Relaxed surfaces of Si7Sn5Zn12N24 (C2)

Miller indices refer to the conventional cell with roughly a = 14.4 Å, b = 8.8 Å, c = 9.1 Å, beta = 108.4°. A slab's termination, or an adsorbate's site, needn't be the most stable one. Unless it was free, the lattice is the bulk crystal's, which may come from another functional.

A (20-1) slab (48 N, 14 Si, 10 Sn and 24 Zn atoms), relaxed in r2SCAN with the first 47 atoms held:
96
Lattice="8.8335 0 0 -4.4168 9.6793 0 0 0 25.8367" pbc="T T F"
N 7.635 1.639 10.396
N 3.186 4.846 10.434
N -1.052 7.863 10.397
Sn 4.422 3.222 10.58
Zn -0.009 3.275 10.587
Si -0.002 6.444 10.592
Zn 4.409 6.444 10.592
Zn -0.009 9.614 10.596
Sn -4.411 9.667 10.603
N 3.186 8.043 10.749
N 3.218 1.571 10.787
N -1.052 5.026 10.786
N 1.044 6.649 12.016
N 1.23 0.14 12.244
Si 2.21 1.598 12.22
Zn 6.632 1.606 12.197
N 1.202 3.025 12.184
N 5.693 3.438 12.179
Si -2.146 4.892 12.177
Zn 2.138 4.858 12.179
N 5.645 6.287 12.174
Zn -2.147 8.034 12.183
Si 2.145 8.037 12.151
N 1.198 9.504 12.196
N -1.203 4.863 13.647
N 3.151 8.027 13.592
N 3.192 1.631 13.672
Sn 4.414 0 13.843
Sn -0.006 3.216 13.818
Zn 4.465 3.216 13.818
Sn 4.414 6.432 13.793
Zn -0.013 6.48 13.777
Zn 4.404 9.631 13.859
N 7.631 1.568 13.989
N 3.192 4.801 13.963
N -1.266 8.085 14.043
Zn -2.201 4.826 15.438
Si 2.21 4.834 15.415
N 1.23 6.292 15.391
N 5.615 6.607 15.44
N 5.645 0.145 15.462
Si 6.688 1.54 15.458
Zn 2.138 1.574 15.457
N 5.693 2.994 15.457
N 1.202 3.407 15.451
Si -2.271 8.074 15.484
Zn 2.27 8.077 15.452
N 3.136 1.711 7.1
N -1.213 4.911 7.07
N 3.104 8.139 7.167
Sn 4.235 0.111 7.415
Sn -0.145 3.301 7.409
N 7.675 1.59 7.54
Zn 4.16 3.249 7.529
Sn 4.213 6.551 7.474
N -1.165 8.062 7.536
N 3.126 4.882 7.595
Zn -0.181 6.418 7.567
Zn 4.236 9.618 7.555
N 5.633 0.191 8.934
Zn 2.2 1.602 8.936
Si 6.648 1.629 8.93
N 5.651 3.084 8.918
Zn -2.147 4.853 8.921
N 5.666 6.592 8.938
N 1.222 3.375 8.958
Si 2.148 4.865 9.022
Si -2.125 8.013 8.969
Zn 2.112 8.042 8.968
N -3.14 9.454 8.988
N 1.059 6.253 9.183
N -3.371 9.467 15.595
N 7.801 1.427 16.821
N 3.238 4.857 16.837
N -1.23 8.094 16.894
Si 8.823 0.01 17.015
Sn 4.408 3.203 17.088
Sn 0.01 6.488 17.068
Zn 4.417 6.462 17.14
Zn 0.003 3.16 17.16
N 3.423 8.238 17.226
Zn 0.019 9.645 17.202
N 3.23 1.55 17.263
N -1.123 4.802 17.272
Si 1.885 1.639 18.32
Si 2.102 8.18 18.342
N 1.023 0.19 18.399
Si 6.416 4.878 18.399
Zn 6.528 1.579 18.497
Zn 2.013 4.821 18.519
Zn -2.567 8.075 18.466
N 1.398 6.671 18.579
N 5.73 3.361 18.657
N 1.265 3.088 18.771
N 5.664 6.293 18.754
N 1.308 9.556 18.757

A (20-1) slab (48 N, 14 Si, 10 Sn and 24 Zn atoms), relaxed in r2SCAN with the first 46 atoms held:
96
Lattice="8.8335 0 0 -4.4168 9.6793 0 0 0 25.9558" pbc="T T F"
N -1.225 4.866 10.416
Zn -0.013 0.036 10.521
Sn -0.003 9.667 10.537
Sn -0.003 3.235 10.586
Zn 4.404 3.187 10.602
Zn 0.048 6.451 10.561
Sn 4.411 6.451 10.561
N 3.214 4.803 10.733
N -1.225 8.036 10.707
N 7.568 1.64 10.787
N -3.186 9.527 12.135
N 5.615 0.163 12.183
Zn 2.27 1.633 12.196
Si 6.562 1.629 12.228
N 1.228 3.38 12.206
Si 2.271 4.775 12.202
Zn 6.555 4.809 12.2
N 1.276 6.229 12.201
N 5.619 6.642 12.195
Si -2.207 8.068 12.159
Zn 2.216 8.061 12.182
N 5.46 3.018 12.364
N 7.603 1.624 13.63
N 3.364 4.641 13.593
N -1.199 8.096 13.592
Sn 0.006 0 13.776
Zn 4.408 0.053 13.783
Zn -0.008 3.222 13.788
Si 4.414 3.222 13.788
Sn 0.006 6.444 13.799
Zn 4.408 6.392 13.792
N -1.231 4.82 13.945
N 3.364 1.803 13.982
N 3.218 8.028 13.983
N 5.46 3.426 15.211
Si 6.562 4.815 15.347
N 1.276 0.216 15.374
Zn 6.555 1.635 15.375
Si 2.271 1.67 15.373
N 1.228 3.065 15.37
Zn 2.27 4.812 15.379
N 5.615 6.282 15.392
N 1.23 6.597 15.44
Zn -2.201 8.063 15.393
Si 2.21 8.055 15.416
N 1.202 9.482 15.38
N -1.241 8.119 7.034
N 3.175 5.003 7.069
N 7.812 1.439 7.244
Sn 4.221 3.375 7.424
Sn -0.165 6.52 7.395
Zn -0.22 9.663 7.433
N 3.233 1.643 7.499
Zn -0.213 3.118 7.481
N -1.161 4.789 7.536
Zn 4.242 6.528 7.456
Si 8.614 0.094 7.723
N 3.434 8.278 7.652
N 1.152 0.183 8.772
Zn -2.238 8.072 8.835
Si 2.195 1.633 8.877
Zn 6.611 1.607 8.882
N 1.216 3.077 8.921
N 5.647 3.391 8.928
Si -2.188 4.842 8.932
Zn 2.205 4.857 8.894
N 5.64 6.278 8.902
N 1.285 6.655 8.869
Si 2.255 8.127 8.918
N 1.201 9.515 8.881
N 3.16 1.595 10.356
N 3.188 8.096 10.413
N 3.222 1.639 16.838
N -1.266 4.819 16.786
N 3.218 8.103 16.846
Sn -0.028 3.224 17.012
Sn -0.025 9.673 17.047
Zn 4.44 3.2 17.069
Zn -0.009 6.385 17.131
Sn 4.395 6.464 17.06
Zn -4.375 9.664 17.106
N 7.651 1.56 17.18
N 3.259 4.792 17.244
N -1.164 8.001 17.232
Si 6.395 1.642 18.35
Si 1.973 4.869 18.373
Si -2.431 8.099 18.383
Zn 1.989 1.608 18.496
Zn 6.387 4.824 18.5
Zn 1.977 8.047 18.515
N 1.217 3.391 18.643
N 5.657 0.165 18.663
N 5.677 3.078 18.689
N 1.256 6.301 18.732
N 5.66 6.62 18.679
N -3.138 9.541 18.723

A (11-1) slab (48 N, 14 Si, 10 Sn and 24 Zn atoms), relaxed in r2SCAN with the first 35 atoms held:
96
Lattice="8.457 0 0 1.3812 10.5493 0 0 0 26.0809" pbc="T T F"
Zn 0.699 2.266 11.225
Zn 3.818 10.268 11.246
Sn 7.389 4.943 11.279
Si 5.602 7.593 11.262
N 0.883 4.315 11.422
N 7.232 6.983 11.463
N 5.627 9.338 11.466
N 2.597 1.695 11.78
Si 9.336 10.089 12.224
Zn 6.146 2.155 12.311
Sn 2.61 7.429 12.309
Zn 4.354 4.796 12.38
N 4.559 6.843 12.446
N 7.939 1.258 12.507
N 2.481 9.458 12.512
N 6.237 4.122 12.757
Zn 8.07 7.263 13.326
Sn 6.298 9.903 13.324
Si 3.167 2.031 13.408
Zn 1.393 4.596 13.383
N 8.263 9.312 13.386
N 4.778 1.38 13.577
N 3.224 3.759 13.823
N 1.487 6.565 13.783
Sn 8.586 1.822 14.356
Si 6.761 4.484 14.383
Zn 5.05 7.056 14.394
Zn 3.313 9.733 14.367
N 2.08 1.225 14.511
N 8.381 3.841 14.603
N 6.859 6.213 14.606
N 5.197 9.036 14.826
Si 3.842 4.304 15.399
Si 2.105 6.853 15.391
Zn 8.788 9.554 15.364
Sn 2.587 5.649 6.733
Zn 5.472 4.021 7.042
N 4.766 5.783 7.244
Zn 5.802 0.442 7.435
N 2.163 7.605 7.388
N 6.136 2.354 7.498
Si 9.12 8.278 7.551
N 7.782 7.259 7.8
Sn 5.756 7.666 7.829
N 5.573 9.795 7.75
N 8.896 9.931 7.798
Zn 8.124 5.406 8.329
Si 2.885 0.101 8.386
N 2.952 1.766 8.431
Zn 1.276 2.776 8.447
N 1.475 4.712 8.563
Si 6.723 2.567 9.092
Zn 3.05 7.87 9.182
Si 9.748 10.54 9.185
N 8.287 1.744 9.325
Zn 4.879 5.321 9.296
N 2.976 9.963 9.255
N 6.772 4.324 9.38
N 4.964 7.292 9.679
Sn 3.721 2.459 10.227
Si 1.929 5.077 10.223
N 5.659 1.816 10.301
Zn 8.624 7.805 10.383
Zn 6.971 10.385 10.434
N 3.56 4.479 10.477
N 1.881 6.814 10.456
N 8.885 9.785 10.542
Zn 5.59 1.807 15.426
N 5.524 3.815 15.423
N 3.636 6.035 15.445
N 2.142 8.603 15.603
N 7.427 0.986 15.814
Zn 2.596 1.53 16.474
Zn 0.879 4.109 16.525
Sn 7.492 6.707 16.539
Si 5.747 9.376 16.482
N 1.02 6.115 16.565
N 7.379 8.772 16.622
N 4.366 0.587 16.661
N 2.933 3.541 16.709
N 1.209 0.693 17.544
Si 8.099 1.352 17.455
Sn 2.803 9.235 17.537
N 8.157 3.049 17.636
N 4.738 8.646 17.656
N 6.529 5.945 18.111
Si 3.68 4.08 18.164
Zn 6.676 4.079 18.196
Zn 4.806 6.773 18.188
Sn 5.227 1.305 18.346
Zn 8.372 9.252 18.292
Zn 1.846 6.488 18.359
N 7.041 0.596 18.642
N 1.437 8.26 18.73
N 4.932 3.191 18.828
N 3.386 5.552 18.804

A (111) slab (48 N, 14 Si, 10 Sn and 24 Zn atoms), relaxed in r2SCAN with the first 36 atoms held:
96
Lattice="8.457 0 0 2.151 12.5191 0 0 0 24.6165" pbc="T T F"
Zn 6.693 5.444 10.537
Si 4.256 7.481 10.505
Zn 0.166 0.209 10.643
Sn 6.124 2.282 10.586
Si 0.705 3.251 10.645
Zn 3.684 4.354 10.597
Sn 1.249 6.432 10.602
Zn 7.201 8.498 10.551
Zn 1.764 9.585 10.589
Sn 4.761 10.615 10.595
Si 7.753 11.675 10.595
Zn 3.104 1.215 10.655
N 4.289 7.524 12.266
N 0.762 3.11 12.416
N 7.778 11.744 12.351
N 5.919 2.352 12.617
N 3.774 4.218 12.609
N 6.877 5.568 12.592
N 9.559 6.524 12.64
N 7.348 8.378 12.574
N 1.957 9.844 12.623
N 4.632 10.73 12.632
N 0.44 0.226 12.672
N 3.09 1.453 12.747
Zn 6.897 0.63 13.179
Si 1.38 1.637 13.199
Si 4.298 2.669 13.219
Zn 7.388 3.674 13.174
Zn 1.892 4.696 13.216
Sn 4.927 5.806 13.19
Si 7.926 6.843 13.192
Zn 2.482 7.928 13.169
Zn 5.464 8.94 13.191
Sn 8.449 9.997 13.197
Si 3.03 11.112 13.21
Zn 5.969 12.106 13.235
N 1.727 4.768 7.395
N 8.285 9.613 7.408
N 1.296 1.304 7.471
N 7.049 3.621 7.522
N 3.052 10.981 7.487
N 5.674 11.925 7.548
N 4.424 2.742 7.559
Zn 8.32 5.082 7.567
N 5.001 5.664 7.628
N 2.009 7.785 7.584
N 5.321 8.537 7.553
N 7.637 6.888 7.709
Zn 6.401 10.136 7.656
Zn 3.066 6.125 7.805
Zn 3.49 9.023 7.809
Sn 2.442 2.964 7.899
Zn 4.557 0.902 8.028
Zn 8.117 2.159 7.96
Si 5.464 4.037 8.022
Si 8.824 8.075 8.022
Sn 9.62 10.941 7.995
Si 4.042 12.295 8.007
Si 5.966 7.033 8.084
N 5.48 4.028 9.808
N 9.011 8.181 9.813
N 4.073 12.341 9.798
N 5.845 7.173 9.884
N 5.003 0.682 10.017
N 8.074 2.027 10.049
N 2.318 2.979 10.042
N 3.188 6.214 10.043
N 3.62 9.027 10.014
N 9.382 11.403 10.018
N 6.72 10.383 10.141
N 8.567 4.808 10.18
N 1.233 1.7 14.895
N 4.286 2.694 15.004
N 7.933 6.859 14.978
N 3.013 11.06 14.972
N 7.416 3.705 15.17
N 2.058 5.024 15.3
N 4.773 5.974 15.343
Zn 2.105 0.019 15.418
N 2.613 7.896 15.379
N 5.588 9.197 15.401
N 8.355 10.139 15.352
N 6.168 12.044 15.418
N 7.047 0.966 15.537
Zn 5.56 4.077 15.473
Si 3.097 6.291 15.476
Zn 6.173 7.359 15.543
Zn 9.149 8.249 15.524
Si 6.677 10.462 15.519
Zn 9.714 11.673 15.558
Si 8.236 2.251 15.754
Zn 2.472 3.073 15.82
Sn 8.623 4.997 16.318
Sn 5.086 1.229 16.409
Sn 3.645 9.55 16.365
N 0.768 3.013 16.996
